Relaxed structures from a DFT study of SiCl2F2 adsorbed on Si-terminated CoSi2(111)

They can include metastable forms and reference structures, such as a clean host or a free molecule. Learned potentials proposed many of the starting structures, and made any amorphous part.

A slab (Cl2Co36F2Si73), relaxed in rev-vdW-DF2 with the first 54 atoms held:
113
Lattice="11.3475 0 0 -5.6737 9.8272 0 0 0 30" pbc="T T F"
Si 0 2.184 6
Si 3.783 2.184 6
Si 7.565 2.184 6
Si -1.891 5.46 6
Si 1.891 5.46 6
Si 5.674 5.46 6
Si -3.782 8.735 6
Si 0 8.735 6
Si 3.783 8.735 6
Co 1.891 1.092 6.772
Co 5.674 1.092 6.772
Co 9.456 1.092 6.772
Co 0 4.368 6.772
Co 3.783 4.368 6.772
Co 7.565 4.368 6.772
Co -1.891 7.643 6.772
Co 1.891 7.643 6.772
Co 5.674 7.643 6.772
Si 0 0 7.544
Si 3.783 0 7.544
Si 7.565 0 7.544
Si -1.891 3.276 7.544
Si 1.891 3.276 7.544
Si 5.674 3.276 7.544
Si -3.783 6.552 7.544
Si 0 6.552 7.544
Si 3.783 6.552 7.544
Si 1.891 1.092 9.088
Si 5.674 1.092 9.088
Si 9.456 1.092 9.088
Si 0 4.368 9.088
Si 3.783 4.368 9.088
Si 7.565 4.368 9.088
Si -1.891 7.643 9.088
Si 1.891 7.643 9.088
Si 5.674 7.643 9.088
Co 0 0 9.861
Co 3.783 0 9.861
Co 7.565 0 9.861
Co -1.891 3.276 9.861
Co 1.891 3.276 9.861
Co 5.674 3.276 9.861
Co -3.783 6.552 9.861
Co 0 6.552 9.861
Co 3.783 6.552 9.861
Si 0 2.184 10.633
Si 3.783 2.184 10.633
Si 7.565 2.184 10.633
Si -1.891 5.46 10.633
Si 1.891 5.46 10.633
Si 5.674 5.46 10.633
Si -3.782 8.735 10.633
Si 0 8.735 10.633
Si 3.783 8.735 10.633
Si -1.855 3.255 12.193
Si 1.927 3.255 12.193
Si 5.71 3.255 12.193
Si -3.745 6.531 12.193
Si 0.035 6.531 12.193
Si 3.819 6.531 12.193
Si -5.637 9.806 12.193
Si -1.855 9.805 12.193
Si 1.927 9.806 12.193
Co 0.033 2.164 12.938
Co 3.816 2.163 12.937
Co 7.598 2.164 12.938
Co -1.858 5.44 12.938
Co 1.923 5.441 12.937
Co 5.708 5.441 12.937
Co -3.749 8.716 12.938
Co 0.033 8.716 12.938
Co 3.816 8.716 12.938
Si 1.919 1.075 13.713
Si 5.702 1.075 13.713
Si 9.484 1.076 13.714
Si 0.028 4.351 13.713
Si 3.81 4.351 13.708
Si 7.593 4.351 13.713
Si -1.863 7.627 13.715
Si 1.919 7.627 13.713
Si 5.702 7.627 13.713
Si 0.029 2.166 15.256
Si 3.812 2.165 15.256
Si 7.595 2.166 15.255
Si -1.862 5.443 15.256
Si 1.919 5.443 15.255
Si 5.704 5.443 15.255
Si -3.752 8.717 15.257
Si 0.029 8.717 15.257
Si 3.812 8.719 15.256
Co 1.919 1.075 16.016
Co 5.702 1.075 16.015
Co 9.484 1.076 16.017
Co 0.027 4.351 16.015
Co 3.81 4.351 16.007
Co 7.594 4.351 16.015
Co -1.863 7.626 16.019
Co 1.919 7.627 16.016
Co 5.702 7.628 16.016
Si -1.869 3.262 16.697
Si 1.914 3.263 16.689
Si 5.696 3.263 16.687
Si -3.761 6.537 16.699
Si 0.024 6.537 16.7
Si 3.805 6.537 16.689
Si -5.651 9.814 16.697
Si -1.869 9.814 16.697
Si 1.913 9.814 16.697
F 2.556 5.099 19.813
F 5.119 5.122 19.799
Cl 3.862 2.456 20.031
Si 3.847 4.434 20.446
Cl 3.855 4.779 22.437

A slab (Cl2Co36F2Si73), relaxed in rev-vdW-DF2 with the first 54 atoms held:
113
Lattice="11.3475 0 0 -5.6737 9.8272 0 0 0 30" pbc="T T F"
Si 0 2.184 6
Si 3.783 2.184 6
Si 7.565 2.184 6
Si -1.891 5.46 6
Si 1.891 5.46 6
Si 5.674 5.46 6
Si -3.782 8.735 6
Si 0 8.735 6
Si 3.783 8.735 6
Co 1.891 1.092 6.772
Co 5.674 1.092 6.772
Co 9.456 1.092 6.772
Co 0 4.368 6.772
Co 3.783 4.368 6.772
Co 7.565 4.368 6.772
Co -1.891 7.643 6.772
Co 1.891 7.643 6.772
Co 5.674 7.643 6.772
Si 0 0 7.544
Si 3.783 0 7.544
Si 7.565 0 7.544
Si -1.891 3.276 7.544
Si 1.891 3.276 7.544
Si 5.674 3.276 7.544
Si -3.783 6.552 7.544
Si 0 6.552 7.544
Si 3.783 6.552 7.544
Si 1.891 1.092 9.088
Si 5.674 1.092 9.088
Si 9.456 1.092 9.088
Si 0 4.368 9.088
Si 3.783 4.368 9.088
Si 7.565 4.368 9.088
Si -1.891 7.643 9.088
Si 1.891 7.643 9.088
Si 5.674 7.643 9.088
Co 0 0 9.861
Co 3.783 0 9.861
Co 7.565 0 9.861
Co -1.891 3.276 9.861
Co 1.891 3.276 9.861
Co 5.674 3.276 9.861
Co -3.783 6.552 9.861
Co 0 6.552 9.861
Co 3.783 6.552 9.861
Si 0 2.184 10.633
Si 3.783 2.184 10.633
Si 7.565 2.184 10.633
Si -1.891 5.46 10.633
Si 1.891 5.46 10.633
Si 5.674 5.46 10.633
Si -3.782 8.735 10.633
Si 0 8.735 10.633
Si 3.783 8.735 10.633
Si -1.854 3.255 12.193
Si 1.927 3.255 12.193
Si 5.71 3.255 12.193
Si -3.746 6.53 12.193
Si 0.036 6.529 12.193
Si 3.819 6.53 12.193
Si -5.637 9.806 12.193
Si -1.855 9.806 12.194
Si 1.928 9.806 12.193
Co 0.034 2.164 12.938
Co 3.815 2.165 12.937
Co 7.6 2.165 12.936
Co -1.858 5.44 12.938
Co 1.924 5.439 12.938
Co 5.707 5.441 12.938
Co -3.749 8.715 12.938
Co 0.034 8.714 12.937
Co 3.816 8.716 12.938
Si 1.919 1.075 13.713
Si 5.702 1.075 13.707
Si 9.485 1.075 13.713
Si 0.028 4.351 13.715
Si 3.811 4.351 13.713
Si 7.593 4.351 13.714
Si -1.863 7.627 13.713
Si 1.92 7.627 13.713
Si 5.702 7.627 13.714
Si 0.03 2.166 15.257
Si 3.811 2.167 15.256
Si 7.596 2.167 15.255
Si -1.861 5.441 15.257
Si 1.921 5.441 15.257
Si 5.703 5.443 15.256
Si -3.753 8.717 15.256
Si 0.03 8.716 15.255
Si 3.814 8.717 15.255
Co 1.919 1.075 16.016
Co 5.702 1.075 16.006
Co 9.486 1.075 16.015
Co 0.027 4.35 16.018
Co 3.811 4.351 16.016
Co 7.593 4.351 16.017
Co -1.863 7.626 16.016
Co 1.92 7.626 16.014
Co 5.702 7.627 16.018
Si -1.87 3.261 16.7
Si 1.914 3.262 16.698
Si 5.697 3.26 16.689
Si -3.76 6.538 16.698
Si 0.023 6.538 16.697
Si 3.805 6.538 16.698
Si -5.651 9.813 16.698
Si -1.867 9.814 16.69
Si 1.914 9.814 16.687
F 7.099 1.754 19.821
Cl 4.166 2.047 20.032
Cl 0.114 8.94 20.004
Si 5.861 1.064 20.529
F 6.085 1.171 22.092

A slab (Cl2Co36F2Si73), relaxed in rev-vdW-DF2 with the first 54 atoms held:
113
Lattice="11.3475 0 0 -5.6737 9.8272 0 0 0 30" pbc="T T F"
Si 0 2.184 6
Si 3.783 2.184 6
Si 7.565 2.184 6
Si -1.891 5.46 6
Si 1.891 5.46 6
Si 5.674 5.46 6
Si -3.782 8.735 6
Si 0 8.735 6
Si 3.783 8.735 6
Co 1.891 1.092 6.772
Co 5.674 1.092 6.772
Co 9.456 1.092 6.772
Co 0 4.368 6.772
Co 3.783 4.368 6.772
Co 7.565 4.368 6.772
Co -1.891 7.643 6.772
Co 1.891 7.643 6.772
Co 5.674 7.643 6.772
Si 0 0 7.544
Si 3.783 0 7.544
Si 7.565 0 7.544
Si -1.891 3.276 7.544
Si 1.891 3.276 7.544
Si 5.674 3.276 7.544
Si -3.783 6.552 7.544
Si 0 6.552 7.544
Si 3.783 6.552 7.544
Si 1.891 1.092 9.088
Si 5.674 1.092 9.088
Si 9.456 1.092 9.088
Si 0 4.368 9.088
Si 3.783 4.368 9.088
Si 7.565 4.368 9.088
Si -1.891 7.643 9.088
Si 1.891 7.643 9.088
Si 5.674 7.643 9.088
Co 0 0 9.861
Co 3.783 0 9.861
Co 7.565 0 9.861
Co -1.891 3.276 9.861
Co 1.891 3.276 9.861
Co 5.674 3.276 9.861
Co -3.783 6.552 9.861
Co 0 6.552 9.861
Co 3.783 6.552 9.861
Si 0 2.184 10.633
Si 3.783 2.184 10.633
Si 7.565 2.184 10.633
Si -1.891 5.46 10.633
Si 1.891 5.46 10.633
Si 5.674 5.46 10.633
Si -3.782 8.735 10.633
Si 0 8.735 10.633
Si 3.783 8.735 10.633
Si -1.855 3.255 12.193
Si 1.928 3.255 12.193
Si 5.709 3.255 12.193
Si -3.747 6.53 12.193
Si 0.036 6.53 12.193
Si 3.818 6.53 12.193
Si -5.638 9.806 12.193
Si -1.856 9.807 12.193
Si 1.927 9.806 12.193
Co 0.034 2.165 12.937
Co 3.815 2.165 12.938
Co 7.597 2.165 12.937
Co -1.859 5.441 12.938
Co 1.924 5.44 12.938
Co 5.706 5.44 12.938
Co -3.75 8.716 12.938
Co 0.032 8.716 12.938
Co 3.815 8.715 12.937
Si 1.919 1.076 13.713
Si 5.701 1.076 13.713
Si 9.484 1.076 13.708
Si 0.027 4.352 13.713
Si 3.81 4.352 13.715
Si 7.592 4.352 13.713
Si -1.864 7.627 13.714
Si 1.918 7.627 13.713
Si 5.701 7.627 13.713
Si 0.03 2.168 15.255
Si 3.811 2.168 15.257
Si 7.592 2.168 15.256
Si -1.863 5.444 15.256
Si 1.92 5.442 15.257
Si 5.702 5.442 15.257
Si -3.753 8.718 15.256
Si 0.028 8.718 15.255
Si 3.811 8.717 15.255
Co 1.919 1.076 16.016
Co 5.7 1.076 16.015
Co 9.483 1.076 16.007
Co 0.027 4.352 16.016
Co 3.809 4.352 16.019
Co 7.592 4.352 16.016
Co -1.864 7.627 16.017
Co 1.918 7.627 16.015
Co 5.701 7.627 16.016
Si -1.869 3.262 16.689
Si 1.911 3.262 16.699
Si 5.695 3.263 16.697
Si -3.761 6.538 16.697
Si 0.021 6.539 16.697
Si 3.804 6.54 16.699
Si -5.653 9.815 16.689
Si -1.869 9.814 16.697
Si 1.914 9.814 16.688
F -0.576 1.796 19.819
F 3.851 9.384 19.803
Cl 7.827 1.967 20.031
Si 9.554 1.003 20.45
Cl 9.845 0.826 22.441

A slab (Cl2Co36F2Si73), relaxed in rev-vdW-DF2 with the first 54 atoms held:
113
Lattice="11.3475 0 0 -5.6737 9.8272 0 0 0 30" pbc="T T F"
Si 0 2.184 6
Si 3.783 2.184 6
Si 7.565 2.184 6
Si -1.891 5.46 6
Si 1.891 5.46 6
Si 5.674 5.46 6
Si -3.782 8.735 6
Si 0 8.735 6
Si 3.783 8.735 6
Co 1.891 1.092 6.772
Co 5.674 1.092 6.772
Co 9.456 1.092 6.772
Co 0 4.368 6.772
Co 3.783 4.368 6.772
Co 7.565 4.368 6.772
Co -1.891 7.643 6.772
Co 1.891 7.643 6.772
Co 5.674 7.643 6.772
Si 0 0 7.544
Si 3.783 0 7.544
Si 7.565 0 7.544
Si -1.891 3.276 7.544
Si 1.891 3.276 7.544
Si 5.674 3.276 7.544
Si -3.783 6.552 7.544
Si 0 6.552 7.544
Si 3.783 6.552 7.544
Si 1.891 1.092 9.088
Si 5.674 1.092 9.088
Si 9.456 1.092 9.088
Si 0 4.368 9.088
Si 3.783 4.368 9.088
Si 7.565 4.368 9.088
Si -1.891 7.643 9.088
Si 1.891 7.643 9.088
Si 5.674 7.643 9.088
Co 0 0 9.861
Co 3.783 0 9.861
Co 7.565 0 9.861
Co -1.891 3.276 9.861
Co 1.891 3.276 9.861
Co 5.674 3.276 9.861
Co -3.783 6.552 9.861
Co 0 6.552 9.861
Co 3.783 6.552 9.861
Si 0 2.184 10.633
Si 3.783 2.184 10.633
Si 7.565 2.184 10.633
Si -1.891 5.46 10.633
Si 1.891 5.46 10.633
Si 5.674 5.46 10.633
Si -3.782 8.735 10.633
Si 0 8.735 10.633
Si 3.783 8.735 10.633
Si -1.855 3.256 12.193
Si 1.927 3.255 12.193
Si 5.709 3.256 12.193
Si -3.747 6.531 12.194
Si 0.035 6.53 12.193
Si 3.819 6.53 12.193
Si -5.637 9.807 12.193
Si -1.857 9.807 12.193
Si 1.927 9.807 12.194
Co 0.034 2.166 12.937
Co 3.814 2.166 12.937
Co 7.597 2.167 12.937
Co -1.859 5.441 12.939
Co 1.924 5.44 12.937
Co 5.707 5.441 12.939
Co -3.75 8.716 12.939
Co 0.031 8.716 12.937
Co 3.816 8.716 12.937
Si 1.919 1.076 13.715
Si 5.701 1.076 13.708
Si 9.484 1.077 13.707
Si 0.027 4.352 13.715
Si 3.81 4.352 13.715
Si 7.592 4.353 13.716
Si -1.865 7.627 13.715
Si 1.919 7.627 13.709
Si 5.702 7.627 13.716
Si 0.031 2.169 15.255
Si 3.81 2.168 15.255
Si 7.594 2.17 15.255
Si -1.863 5.443 15.258
Si 1.92 5.441 15.255
Si 5.703 5.443 15.258
Si -3.754 8.719 15.258
Si 0.026 8.717 15.254
Si 3.814 8.717 15.255
Co 1.919 1.076 16.018
Co 5.699 1.077 16.007
Co 9.485 1.078 16.005
Co 0.027 4.353 16.018
Co 3.81 4.352 16.018
Co 7.592 4.352 16.02
Co -1.865 7.628 16.019
Co 1.918 7.626 16.008
Co 5.701 7.628 16.02
Si -1.869 3.262 16.695
Si 1.913 3.263 16.699
Si 5.695 3.262 16.697
Si -3.761 6.539 16.7
Si 0.023 6.541 16.699
Si 3.803 6.54 16.697
Si -5.653 9.816 16.696
Si -1.867 9.815 16.699
Si 1.913 9.814 16.67
Cl 7.673 1.995 20.047
F 0.7 9.171 19.968
Cl 3.639 8.898 20.065
Si 7.634 0.055 20.615
F 1.8 9.802 22.187

A slab (Cl2Co36F2Si73), relaxed in rev-vdW-DF2 with the first 54 atoms held:
113
Lattice="11.3475 0 0 -5.6737 9.8272 0 0 0 30" pbc="T T F"
Si 0 2.184 6
Si 3.783 2.184 6
Si 7.565 2.184 6
Si -1.891 5.46 6
Si 1.891 5.46 6
Si 5.674 5.46 6
Si -3.782 8.735 6
Si 0 8.735 6
Si 3.783 8.735 6
Co 1.891 1.092 6.772
Co 5.674 1.092 6.772
Co 9.456 1.092 6.772
Co 0 4.368 6.772
Co 3.783 4.368 6.772
Co 7.565 4.368 6.772
Co -1.891 7.643 6.772
Co 1.891 7.643 6.772
Co 5.674 7.643 6.772
Si 0 0 7.544
Si 3.783 0 7.544
Si 7.565 0 7.544
Si -1.891 3.276 7.544
Si 1.891 3.276 7.544
Si 5.674 3.276 7.544
Si -3.783 6.552 7.544
Si 0 6.552 7.544
Si 3.783 6.552 7.544
Si 1.891 1.092 9.088
Si 5.674 1.092 9.088
Si 9.456 1.092 9.088
Si 0 4.368 9.088
Si 3.783 4.368 9.088
Si 7.565 4.368 9.088
Si -1.891 7.643 9.088
Si 1.891 7.643 9.088
Si 5.674 7.643 9.088
Co 0 0 9.861
Co 3.783 0 9.861
Co 7.565 0 9.861
Co -1.891 3.276 9.861
Co 1.891 3.276 9.861
Co 5.674 3.276 9.861
Co -3.783 6.552 9.861
Co 0 6.552 9.861
Co 3.783 6.552 9.861
Si 0 2.184 10.633
Si 3.783 2.184 10.633
Si 7.565 2.184 10.633
Si -1.891 5.46 10.633
Si 1.891 5.46 10.633
Si 5.674 5.46 10.633
Si -3.782 8.735 10.633
Si 0 8.735 10.633
Si 3.783 8.735 10.633
Si -1.855 3.254 12.193
Si 1.928 3.255 12.194
Si 5.71 3.254 12.193
Si -3.746 6.53 12.193
Si 0.037 6.531 12.193
Si 3.818 6.53 12.193
Si -5.637 9.807 12.193
Si -1.854 9.807 12.193
Si 1.927 9.807 12.193
Co 0.033 2.165 12.938
Co 3.816 2.165 12.939
Co 7.598 2.164 12.938
Co -1.858 5.44 12.937
Co 1.924 5.44 12.938
Co 5.707 5.439 12.937
Co -3.749 8.717 12.937
Co 0.034 8.717 12.938
Co 3.815 8.717 12.937
Si 1.919 1.076 13.714
Si 5.702 1.076 13.715
Si 9.484 1.076 13.713
Si 0.028 4.351 13.714
Si 3.81 4.351 13.713
Si 7.593 4.351 13.712
Si -1.863 7.627 13.712
Si 1.919 7.627 13.713
Si 5.702 7.627 13.708
Si 0.03 2.167 15.256
Si 3.813 2.167 15.257
Si 7.594 2.166 15.256
Si -1.86 5.442 15.255
Si 1.92 5.442 15.256
Si 5.703 5.441 15.255
Si -3.752 8.72 15.256
Si 0.03 8.72 15.256
Si 3.811 8.719 15.255
Co 1.919 1.076 16.017
Co 5.703 1.077 16.019
Co 9.484 1.076 16.016
Co 0.028 4.351 16.017
Co 3.81 4.351 16.016
Co 7.593 4.351 16.014
Co -1.862 7.628 16.013
Co 1.919 7.628 16.016
Co 5.702 7.627 16.008
Si -1.869 3.263 16.697
Si 1.914 3.263 16.698
Si 5.697 3.265 16.699
Si -3.76 6.538 16.684
Si 0.022 6.539 16.697
Si 3.806 6.539 16.69
Si -5.652 9.813 16.692
Si -1.868 9.814 16.697
Si 1.915 9.814 16.7
F 5.727 6.006 19.77
F 4.519 8.265 19.87
Cl -3.878 8.382 20.028
Si 5.735 7.435 20.456
Cl 5.48 7.208 22.447
